Relaxed structures from a DFT study of S at the Σ5 (210)[001] symmetric tilt grain boundary in fcc Rh

They can include metastable forms and reference structures, such as a clean host or a free molecule. Learned potentials proposed many of the starting structures, and made any amorphous part.

A periodic cell (Rh150S), relaxed in r2SCAN with the first 25 atoms held:
151
Lattice="9.5015 -4.2492 0 0 8.4984 0 0 0 26.248" pbc="T T T"
Rh 6.651 -1.635 1.146
Rh 0.95 2.614 1.146
Rh 4.751 2.614 1.146
Rh 8.551 2.614 1.146
Rh 2.85 6.863 1.146
Rh 8.551 -3.368 1.787
Rh 2.85 0.881 1.787
Rh 6.651 0.881 1.787
Rh 0.95 5.13 1.787
Rh 4.751 5.13 1.787
Rh 8.551 -3.421 24.378
Rh 2.85 0.828 24.378
Rh 6.651 0.828 24.378
Rh 0.95 5.077 24.378
Rh 4.751 5.077 24.378
Rh 6.651 -1.704 25.025
Rh 0.95 2.545 25.025
Rh 4.751 2.545 25.025
Rh 8.551 2.545 25.025
Rh 2.85 6.794 25.025
Rh 0.95 0.021 26.214
Rh 4.751 0.021 26.214
Rh 8.551 0.021 26.214
Rh 2.85 4.27 26.214
Rh 6.651 4.27 26.214
Rh 4.751 -0.808 2.684
Rh 8.551 -0.805 2.682
Rh 2.851 3.444 2.682
Rh 6.651 3.441 2.685
Rh 0.95 7.69 2.686
Rh 6.652 -2.525 3.568
Rh 0.95 1.725 3.562
Rh 4.75 1.724 3.568
Rh 8.55 1.723 3.571
Rh 2.852 5.972 3.571
Rh 2.851 0.044 4.364
Rh 6.649 0.045 4.367
Rh 0.95 4.295 4.366
Rh 4.752 4.295 4.367
Rh 8.551 4.293 4.364
Rh 4.752 -1.654 5.235
Rh 8.55 -1.651 5.227
Rh 2.851 2.599 5.227
Rh 6.649 2.595 5.235
Rh 0.95 6.845 5.234
Rh 0.95 0.912 6.085
Rh 4.749 0.908 6.107
Rh 8.553 0.905 6.112
Rh 2.85 5.155 6.112
Rh 6.654 5.157 6.107
Rh 2.849 -0.775 6.89
Rh 6.651 -0.776 6.896
Rh 0.95 3.469 6.891
Rh 4.75 3.473 6.896
Rh 8.553 3.474 6.89
Rh 8.555 -2.468 7.768
Rh 2.848 1.781 7.768
Rh 6.652 1.776 7.778
Rh 0.951 6.022 7.777
Rh 4.751 6.026 7.778
Rh 0.951 0.089 8.614
Rh 4.748 0.081 8.63
Rh 8.555 0.08 8.649
Rh 2.847 4.329 8.649
Rh 6.655 4.33 8.63
Rh 6.651 -1.597 9.439
Rh 8.553 2.648 9.424
Rh 0.951 2.655 9.434
Rh 4.752 2.652 9.439
Rh 2.85 6.897 9.424
Rh 8.544 -3.31 10.31
Rh 2.858 0.94 10.31
Rh 6.656 0.924 10.323
Rh 0.95 5.171 10.341
Rh 4.746 5.173 10.322
Rh 0.951 7.767 11.118
Rh 4.761 -0.774 11.206
Rh 8.548 -0.766 11.233
Rh 2.854 3.483 11.233
Rh 6.642 3.475 11.206
Rh 6.63 -2.475 11.88
Rh 0.951 1.777 11.87
Rh 4.772 1.775 11.881
Rh 8.536 1.809 11.902
Rh 2.868 6.057 11.903
Rh 2.972 0.111 12.966
Rh 8.431 4.362 12.966
Rh 6.628 -0.039 13.063
Rh 4.774 4.214 13.06
Rh 0.951 4.268 13.071
Rh 0.95 6.946 13.556
Rh 0.949 1.72 14.249
Rh 6.615 -2.67 14.28
Rh 8.397 1.454 14.298
Rh 4.786 1.577 14.28
Rh 3.004 5.703 14.299
Rh 4.742 -0.946 14.898
Rh 6.658 3.303 14.896
Rh 8.488 -0.951 14.956
Rh 2.914 3.297 14.956
S 0.948 -0.261 15.3
Rh 8.509 -3.481 15.83
Rh 2.891 0.768 15.83
Rh 0.951 4.997 15.796
Rh 6.6 0.751 15.899
Rh 4.802 5 15.898
Rh 6.636 -1.754 16.737
Rh 8.518 2.439 16.72
Rh 0.95 2.512 16.742
Rh 4.766 2.495 16.736
Rh 2.883 6.689 16.72
Rh 4.718 -0.078 17.547
Rh 8.553 -0.078 17.526
Rh 2.849 4.171 17.526
Rh 6.683 4.171 17.546
Rh 0.95 -0.095 17.561
Rh 8.543 -2.601 18.412
Rh 2.858 1.648 18.411
Rh 6.641 1.629 18.411
Rh 0.95 5.865 18.373
Rh 4.76 5.879 18.411
Rh 2.843 -0.914 19.269
Rh 6.65 -0.908 19.274
Rh 0.95 3.336 19.279
Rh 4.752 3.341 19.273
Rh 8.559 3.335 19.269
Rh 0.95 0.791 20.079
Rh 4.751 0.782 20.06
Rh 8.554 0.782 20.059
Rh 2.848 5.032 20.059
Rh 6.65 5.031 20.06
Rh 4.749 -1.762 20.938
Rh 8.554 -1.761 20.943
Rh 2.848 2.488 20.943
Rh 6.653 2.487 20.938
Rh 0.951 6.735 20.932
Rh 2.849 -0.056 21.804
Rh 6.65 -0.053 21.803
Rh 0.95 4.198 21.805
Rh 4.751 4.196 21.803
Rh 8.552 4.194 21.804
Rh 6.654 -2.616 22.596
Rh 0.95 1.636 22.608
Rh 4.748 1.634 22.596
Rh 8.55 1.634 22.596
Rh 2.853 5.884 22.596
Rh 4.752 -0.881 23.484
Rh 8.551 -0.88 23.483
Rh 2.852 3.369 23.483
Rh 6.65 3.369 23.484
Rh 0.95 7.614 23.483

A slab (Rh150S, net moment 4.8 μB), relaxed in r2SCAN with the first 25 atoms held:
151
Lattice="9.5015 -4.2492 0 0 8.4984 0 0 0 37.74" pbc="T T F"
Rh 8.548 -3.457 17.471
Rh 2.847 0.792 17.471
Rh 6.647 0.792 17.471
Rh 0.946 5.041 17.471
Rh 4.747 5.041 17.471
Rh 6.647 -1.758 18.122
Rh 0.947 2.491 18.122
Rh 4.747 2.491 18.122
Rh 8.548 2.491 18.122
Rh 2.847 6.74 18.122
Rh 0.947 0.028 19.313
Rh 4.747 0.028 19.313
Rh 8.548 0.028 19.313
Rh 2.847 4.278 19.313
Rh 6.647 4.278 19.313
Rh 6.647 -1.56 20.485
Rh 0.947 2.688 20.485
Rh 4.747 2.688 20.485
Rh 8.548 2.688 20.485
Rh 2.847 6.938 20.485
Rh 8.548 -3.306 21.118
Rh 2.847 0.943 21.118
Rh 6.647 0.943 21.118
Rh 0.946 5.192 21.118
Rh 4.747 5.192 21.118
S 0.945 0.422 5.301
Rh 2.819 -0.1 6.445
Rh 8.572 4.148 6.444
Rh 6.64 -0.083 6.497
Rh 0.945 4.226 6.494
Rh 4.751 4.166 6.497
Rh 0.945 1.683 7.185
Rh 6.651 -2.645 7.263
Rh 4.74 1.605 7.262
Rh 8.535 1.607 7.269
Rh 2.856 5.857 7.27
Rh 4.746 -0.955 8.006
Rh 8.541 -0.946 8.018
Rh 2.849 3.304 8.018
Rh 6.645 3.294 8.006
Rh 0.944 7.532 8.044
Rh 8.544 -3.465 8.922
Rh 2.848 0.784 8.922
Rh 6.638 0.789 8.92
Rh 0.945 5.031 8.933
Rh 4.753 5.038 8.92
Rh 6.663 -1.761 9.789
Rh 0.945 2.49 9.762
Rh 4.728 2.488 9.789
Rh 8.544 2.499 9.775
Rh 2.848 6.748 9.775
Rh 0.945 -0.072 10.588
Rh 4.747 -0.077 10.589
Rh 8.548 -0.066 10.597
Rh 2.845 4.183 10.597
Rh 6.646 4.172 10.59
Rh 8.552 -2.62 11.457
Rh 2.84 1.629 11.457
Rh 6.64 1.626 11.459
Rh 0.945 5.876 11.465
Rh 4.752 5.876 11.459
Rh 2.846 -0.931 12.319
Rh 6.646 -0.93 12.317
Rh 0.946 3.326 12.333
Rh 4.747 3.32 12.317
Rh 8.547 3.319 12.319
Rh 0.946 0.763 13.121
Rh 4.745 0.76 13.126
Rh 8.544 0.763 13.127
Rh 2.849 5.012 13.127
Rh 6.648 5.01 13.126
Rh 4.748 -1.78 14.019
Rh 8.548 -1.784 14.015
Rh 2.845 2.466 14.015
Rh 6.645 2.469 14.019
Rh 0.946 6.721 14.02
Rh 2.849 -0.082 14.873
Rh 6.649 -0.082 14.872
Rh 0.947 4.169 14.874
Rh 4.747 4.168 14.872
Rh 8.546 4.167 14.873
Rh 6.648 -2.648 15.671
Rh 0.946 1.601 15.671
Rh 4.746 1.602 15.671
Rh 8.546 1.602 15.671
Rh 2.848 5.851 15.671
Rh 4.748 -0.913 16.568
Rh 8.548 -0.913 16.567
Rh 2.847 3.336 16.566
Rh 6.647 3.337 16.568
Rh 0.947 7.587 16.567
Rh 4.747 -0.757 22.038
Rh 8.548 -0.757 22.038
Rh 2.847 3.492 22.038
Rh 6.648 3.492 22.038
Rh 0.947 7.741 22.038
Rh 6.648 -2.474 22.91
Rh 0.947 1.775 22.91
Rh 4.747 1.775 22.91
Rh 8.548 1.775 22.91
Rh 2.847 6.025 22.91
Rh 2.847 0.09 23.712
Rh 6.648 0.09 23.712
Rh 0.947 4.339 23.712
Rh 4.747 4.339 23.712
Rh 8.548 4.339 23.712
Rh 4.747 -1.618 24.595
Rh 8.547 -1.618 24.595
Rh 2.846 2.631 24.595
Rh 6.647 2.631 24.595
Rh 0.946 6.88 24.595
Rh 0.947 0.937 25.454
Rh 4.747 0.937 25.454
Rh 8.548 0.937 25.454
Rh 2.847 5.186 25.454
Rh 6.648 5.186 25.454
Rh 2.846 -0.752 26.27
Rh 6.647 -0.752 26.27
Rh 0.946 3.497 26.27
Rh 4.746 3.498 26.27
Rh 8.547 3.498 26.27
Rh 8.547 -2.447 27.141
Rh 2.846 1.802 27.141
Rh 6.647 1.802 27.141
Rh 0.946 6.051 27.141
Rh 4.747 6.052 27.141
Rh 0.945 0.113 27.977
Rh 4.746 0.113 27.977
Rh 8.547 0.113 27.977
Rh 2.846 4.362 27.977
Rh 6.646 4.362 27.977
Rh 6.646 -1.592 28.814
Rh 0.946 2.657 28.814
Rh 4.746 2.657 28.813
Rh 8.547 2.657 28.813
Rh 2.846 6.906 28.813
Rh 8.546 -3.331 29.726
Rh 2.845 0.918 29.726
Rh 6.646 0.918 29.726
Rh 0.945 5.167 29.726
Rh 4.745 5.168 29.726
Rh 4.746 -0.764 30.489
Rh 8.547 -0.764 30.489
Rh 2.846 3.486 30.489
Rh 6.646 3.486 30.489
Rh 0.946 7.735 30.489
Rh 6.647 -2.457 31.247
Rh 0.946 1.792 31.247
Rh 4.747 1.792 31.247
Rh 8.547 1.792 31.247
Rh 2.846 6.042 31.247

A slab (Rh150S, net moment 7.2 μB), relaxed in r2SCAN with the first 25 atoms held:
151
Lattice="9.5015 -4.2492 0 0 8.4984 0 0 0 37.74" pbc="T T F"
Rh 8.548 -3.457 17.471
Rh 2.847 0.792 17.471
Rh 6.647 0.792 17.471
Rh 0.946 5.041 17.471
Rh 4.747 5.041 17.471
Rh 6.647 -1.758 18.122
Rh 0.947 2.491 18.122
Rh 4.747 2.491 18.122
Rh 8.548 2.491 18.122
Rh 2.847 6.74 18.122
Rh 0.947 0.028 19.313
Rh 4.747 0.028 19.313
Rh 8.548 0.028 19.313
Rh 2.847 4.278 19.313
Rh 6.647 4.278 19.313
Rh 6.647 -1.56 20.485
Rh 0.947 2.688 20.485
Rh 4.747 2.688 20.485
Rh 8.548 2.688 20.485
Rh 2.847 6.938 20.485
Rh 8.548 -3.306 21.118
Rh 2.847 0.943 21.118
Rh 6.647 0.943 21.118
Rh 0.946 5.192 21.118
Rh 4.747 5.192 21.118
Rh 2.846 -0.076 6.494
Rh 6.646 -0.076 6.494
Rh 0.945 4.174 6.494
Rh 4.746 4.174 6.494
Rh 8.546 4.174 6.494
Rh 6.646 -2.635 7.256
Rh 0.945 1.614 7.256
Rh 4.746 1.614 7.256
Rh 8.546 1.614 7.256
Rh 2.845 5.863 7.256
Rh 4.745 -0.954 8.012
Rh 8.545 -0.954 8.012
Rh 2.844 3.295 8.012
Rh 6.645 3.295 8.012
Rh 0.944 7.544 8.012
Rh 8.546 -3.464 8.923
Rh 2.845 0.785 8.923
Rh 6.646 0.785 8.923
Rh 0.945 5.034 8.923
Rh 4.745 5.034 8.923
Rh 6.646 -1.754 9.776
Rh 0.945 2.495 9.775
Rh 4.745 2.495 9.776
Rh 8.546 2.495 9.775
Rh 2.845 6.744 9.775
Rh 0.945 -0.071 10.595
Rh 4.746 -0.071 10.595
Rh 8.547 -0.071 10.595
Rh 2.846 4.179 10.595
Rh 6.646 4.179 10.595
Rh 8.546 -2.624 11.459
Rh 2.846 1.626 11.459
Rh 6.646 1.626 11.459
Rh 0.945 5.875 11.459
Rh 4.746 5.875 11.459
Rh 2.846 -0.931 12.316
Rh 6.647 -0.931 12.316
Rh 0.946 3.318 12.316
Rh 4.747 3.318 12.316
Rh 8.547 3.318 12.316
Rh 0.946 0.76 13.127
Rh 4.746 0.76 13.127
Rh 8.547 0.76 13.127
Rh 2.846 5.01 13.127
Rh 6.647 5.01 13.127
Rh 4.747 -1.781 14.018
Rh 8.547 -1.781 14.018
Rh 2.846 2.468 14.018
Rh 6.647 2.468 14.018
Rh 0.946 6.717 14.018
Rh 2.847 -0.083 14.872
Rh 6.648 -0.082 14.872
Rh 0.947 4.167 14.872
Rh 4.748 4.167 14.872
Rh 8.548 4.167 14.872
Rh 6.647 -2.648 15.671
Rh 0.946 1.601 15.671
Rh 4.747 1.601 15.671
Rh 8.547 1.601 15.671
Rh 2.846 5.85 15.671
Rh 4.747 -0.912 16.567
Rh 8.548 -0.913 16.567
Rh 2.847 3.337 16.567
Rh 6.648 3.337 16.567
Rh 0.947 7.586 16.567
Rh 4.747 -0.755 22.037
Rh 8.548 -0.758 22.038
Rh 2.847 3.492 22.038
Rh 6.648 3.493 22.036
Rh 0.947 7.744 22.033
Rh 6.645 -2.474 22.912
Rh 0.946 1.778 22.911
Rh 4.749 1.776 22.912
Rh 8.547 1.774 22.91
Rh 2.847 6.024 22.91
Rh 2.847 0.092 23.712
Rh 6.647 0.089 23.713
Rh 0.946 4.34 23.717
Rh 4.748 4.339 23.713
Rh 8.548 4.341 23.712
Rh 4.746 -1.616 24.595
Rh 8.546 -1.617 24.596
Rh 2.848 2.632 24.596
Rh 6.648 2.633 24.595
Rh 0.946 6.887 24.579
Rh 0.946 0.937 25.453
Rh 4.749 0.937 25.457
Rh 8.551 0.939 25.453
Rh 2.844 5.188 25.453
Rh 6.645 5.187 25.457
Rh 6.646 -0.754 26.275
Rh 2.842 -0.747 26.269
Rh 0.945 3.496 26.273
Rh 4.745 3.495 26.276
Rh 8.55 3.502 26.269
Rh 8.547 -2.447 27.146
Rh 2.845 1.802 27.146
Rh 6.658 1.805 27.135
Rh 0.946 6.056 27.133
Rh 4.734 6.053 27.135
Rh 0.944 0.114 27.98
Rh 4.747 0.116 27.982
Rh 8.543 0.109 27.975
Rh 2.848 4.358 27.974
Rh 6.644 4.365 27.981
Rh 6.643 -1.597 28.814
Rh 0.945 2.644 28.797
Rh 4.749 2.653 28.815
Rh 8.552 2.663 28.817
Rh 2.84 6.912 28.817
Rh 8.541 -3.325 29.737
Rh 2.849 0.924 29.737
Rh 6.652 0.919 29.713
Rh 0.945 5.199 29.692
Rh 4.739 5.168 29.712
Rh 4.745 -0.765 30.492
Rh 8.505 -0.766 30.543
Rh 2.886 3.484 30.542
Rh 6.647 3.483 30.492
Rh 0.946 7.763 30.497
Rh 6.614 -2.477 31.253
Rh 0.945 1.781 31.278
Rh 4.776 1.773 31.254
Rh 8.515 1.842 31.276
Rh 2.877 6.092 31.276
S 0.943 4.111 31.773

A slab (Rh149S, net moment 8.9 μB), relaxed in r2SCAN with the first 25 atoms held:
150
Lattice="9.5015 -4.2492 0 0 8.4984 0 0 0 37.74" pbc="T T F"
Rh 8.548 -3.457 17.471
Rh 2.847 0.792 17.471
Rh 6.647 0.792 17.471
Rh 0.946 5.041 17.471
Rh 4.747 5.041 17.471
Rh 6.647 -1.758 18.122
Rh 0.947 2.491 18.122
Rh 4.747 2.491 18.122
Rh 8.548 2.491 18.122
Rh 2.847 6.74 18.122
Rh 0.947 0.028 19.313
Rh 4.747 0.028 19.313
Rh 8.548 0.028 19.313
Rh 2.847 4.278 19.313
Rh 6.647 4.278 19.313
Rh 6.647 -1.56 20.485
Rh 0.947 2.688 20.485
Rh 4.747 2.688 20.485
Rh 8.548 2.688 20.485
Rh 2.847 6.938 20.485
Rh 8.548 -3.306 21.118
Rh 2.847 0.943 21.118
Rh 6.647 0.943 21.118
Rh 0.946 5.192 21.118
Rh 4.747 5.192 21.118
Rh 2.845 -0.076 6.494
Rh 6.646 -0.076 6.494
Rh 0.945 4.174 6.494
Rh 4.746 4.174 6.494
Rh 8.546 4.174 6.494
Rh 6.646 -2.635 7.256
Rh 0.945 1.614 7.256
Rh 4.745 1.614 7.256
Rh 8.546 1.614 7.256
Rh 2.845 5.863 7.256
Rh 4.745 -0.954 8.012
Rh 8.545 -0.954 8.012
Rh 2.844 3.295 8.012
Rh 6.645 3.295 8.012
Rh 0.944 7.544 8.012
Rh 8.546 -3.464 8.923
Rh 2.845 0.785 8.923
Rh 6.646 0.785 8.923
Rh 0.945 5.035 8.923
Rh 4.745 5.034 8.923
Rh 6.646 -1.754 9.776
Rh 0.945 2.495 9.775
Rh 4.745 2.495 9.776
Rh 8.546 2.495 9.775
Rh 2.845 6.744 9.776
Rh 0.945 -0.071 10.595
Rh 4.746 -0.071 10.595
Rh 8.547 -0.071 10.595
Rh 2.846 4.179 10.595
Rh 6.646 4.179 10.595
Rh 8.546 -2.624 11.459
Rh 2.845 1.626 11.459
Rh 6.646 1.626 11.459
Rh 0.945 5.875 11.459
Rh 4.746 5.875 11.459
Rh 2.846 -0.931 12.316
Rh 6.647 -0.931 12.316
Rh 0.946 3.318 12.316
Rh 4.747 3.318 12.316
Rh 8.547 3.318 12.316
Rh 0.946 0.76 13.127
Rh 4.746 0.76 13.127
Rh 8.547 0.76 13.127
Rh 2.846 5.01 13.127
Rh 6.647 5.01 13.127
Rh 4.747 -1.781 14.018
Rh 8.547 -1.781 14.018
Rh 2.846 2.468 14.018
Rh 6.647 2.468 14.018
Rh 0.946 6.717 14.018
Rh 2.847 -0.082 14.872
Rh 6.648 -0.083 14.872
Rh 0.947 4.167 14.872
Rh 4.748 4.167 14.872
Rh 8.548 4.167 14.872
Rh 6.647 -2.648 15.671
Rh 0.946 1.601 15.67
Rh 4.747 1.601 15.671
Rh 8.547 1.601 15.67
Rh 2.846 5.85 15.67
Rh 4.747 -0.913 16.567
Rh 8.548 -0.913 16.567
Rh 2.847 3.337 16.567
Rh 6.648 3.337 16.567
Rh 0.947 7.586 16.567
Rh 4.748 -0.755 22.036
Rh 8.548 -0.756 22.036
Rh 2.847 3.494 22.037
Rh 6.646 3.494 22.036
Rh 0.947 7.743 22.038
Rh 6.648 -2.474 22.91
Rh 0.946 1.776 22.909
Rh 4.747 1.775 22.91
Rh 8.547 1.777 22.909
Rh 2.848 6.027 22.909
Rh 2.848 0.092 23.711
Rh 6.649 0.091 23.712
Rh 0.947 4.341 23.713
Rh 4.747 4.341 23.712
Rh 8.547 4.341 23.711
Rh 4.747 -1.615 24.592
Rh 8.545 -1.614 24.596
Rh 2.848 2.635 24.596
Rh 6.646 2.634 24.592
Rh 0.946 6.884 24.592
Rh 0.947 0.941 25.45
Rh 4.746 0.939 25.453
Rh 8.546 0.94 25.458
Rh 2.848 5.188 25.458
Rh 6.648 5.189 25.453
Rh 2.843 -0.75 26.271
Rh 6.65 -0.749 26.272
Rh 0.945 3.5 26.256
Rh 4.742 3.5 26.272
Rh 8.55 3.5 26.271
Rh 8.551 -2.444 27.138
Rh 2.841 1.806 27.138
Rh 6.647 1.808 27.135
Rh 0.945 6.053 27.138
Rh 4.746 6.056 27.135
Rh 0.945 0.109 27.968
Rh 4.746 0.111 27.968
Rh 8.559 0.108 27.984
Rh 2.833 4.359 27.984
Rh 6.646 4.36 27.968
Rh 6.645 -1.606 28.81
Rh 4.747 2.643 28.809
Rh 0.946 2.665 28.848
Rh 8.543 2.658 28.809
Rh 2.849 6.908 28.809
Rh 8.539 -3.318 29.75
Rh 2.852 0.933 29.75
Rh 6.645 0.918 29.703
Rh 0.945 5.179 29.734
Rh 4.747 5.167 29.702
Rh 4.755 -0.758 30.49
Rh 8.487 -0.722 30.509
Rh 2.906 3.529 30.51
Rh 6.636 3.49 30.489
Rh 0.945 7.7 30.514
S 0.944 1.54 30.954
Rh 6.596 -2.452 31.253
Rh 4.795 1.797 31.252
Rh 8.52 1.805 31.253
Rh 2.873 6.055 31.252
